Relaxed crystal structures

Nb3AuZn (P213), relaxed in r2SCAN:
{"group": "P2_13", "cell": {"a": 6.967}, "sites": [["Nb", "12b", 0.0429, 0.1298, 0.7983], ["Au", "4a", 0.5644, 0.5644, 0.5644], ["Zn", "4a", 0.1864, 0.1864, 0.1864]]}

ZnNbF6 (Fm-3m), relaxed in r2SCAN:
{"group": "Fm-3m", "cell": {"a": 7.996}, "sites": [["Zn", "4a", 0, 0, 0], ["Nb", "4b", 0.5, 0.5, 0.5], ["F", "24e", 0.252, 0, 0]]}

Zn7Nb2N8 (F-43m), relaxed in r2SCAN:
{"group": "F-43m", "cell": {"a": 9.374}, "sites": [["Nb", "4a", 0, 0, 0], ["Nb", "4b", 0.5, 0.5, 0.5], ["Zn", "4c", 0.25, 0.25, 0.25], ["Zn", "24g", 0.9802, 0.25, 0.25], ["N", "16e", 0.1222, 0.1222, 0.1222], ["N", "16e", 0.6201, 0.6201, 0.6201]]}

ZnNb2S4 (F-43m), relaxed in r2SCAN:
{"group": "F-43m", "cell": {"a": 10.225}, "sites": [["Zn", "4a", 0, 0, 0], ["Zn", "4c", 0.25, 0.25, 0.25], ["Nb", "16e", 0.6092, 0.6092, 0.6092], ["S", "16e", 0.3749, 0.3749, 0.3749], ["S", "16e", 0.8666, 0.8666, 0.8666]]}

Zn3NbN4 (P-43m), relaxed in r2SCAN:
{"group": "P-43m", "cell": {"a": 4.622}, "sites": [["Nb", "1a", 0, 0, 0], ["Zn", "3c", 0, 0.5, 0.5], ["N", "4e", 0.2433, 0.2433, 0.2433]]}

Li6AuZn (Fm-3m), relaxed in r2SCAN:
{"group": "Fm-3m", "cell": {"a": 7.988}, "sites": [["Au", "4a", 0, 0, 0], ["Zn", "4b", 0.5, 0.5, 0.5], ["Li", "24d", 0, 0.25, 0.25]]}

Zr4NbZn3 (Im-3m), relaxed in r2SCAN:
{"group": "Im-3m", "cell": {"a": 6.71}, "sites": [["Nb", "2a", 0, 0, 0], ["Zn", "6b", 0, 0.5, 0.5], ["Zr", "8c", 0.25, 0.25, 0.25]]}

Zn7Au2S8 (F-43m), relaxed in r2SCAN:
{"group": "F-43m", "cell": {"a": 11.119}, "sites": [["Au", "4a", 0, 0, 0], ["Au", "4b", 0.5, 0.5, 0.5], ["Zn", "4c", 0.25, 0.25, 0.25], ["Zn", "24g", 0.9857, 0.25, 0.25], ["S", "16e", 0.1299, 0.1299, 0.1299], ["S", "16e", 0.6283, 0.6283, 0.6283]]}

Li6AuZn (Pm-3), relaxed in r2SCAN:
{"group": "Pm-3", "cell": {"a": 5.041}, "sites": [["Au", "1a", 0, 0, 0], ["Zn", "1b", 0.5, 0.5, 0.5], ["Li", "6f", 0.2452, 0, 0.5]]}
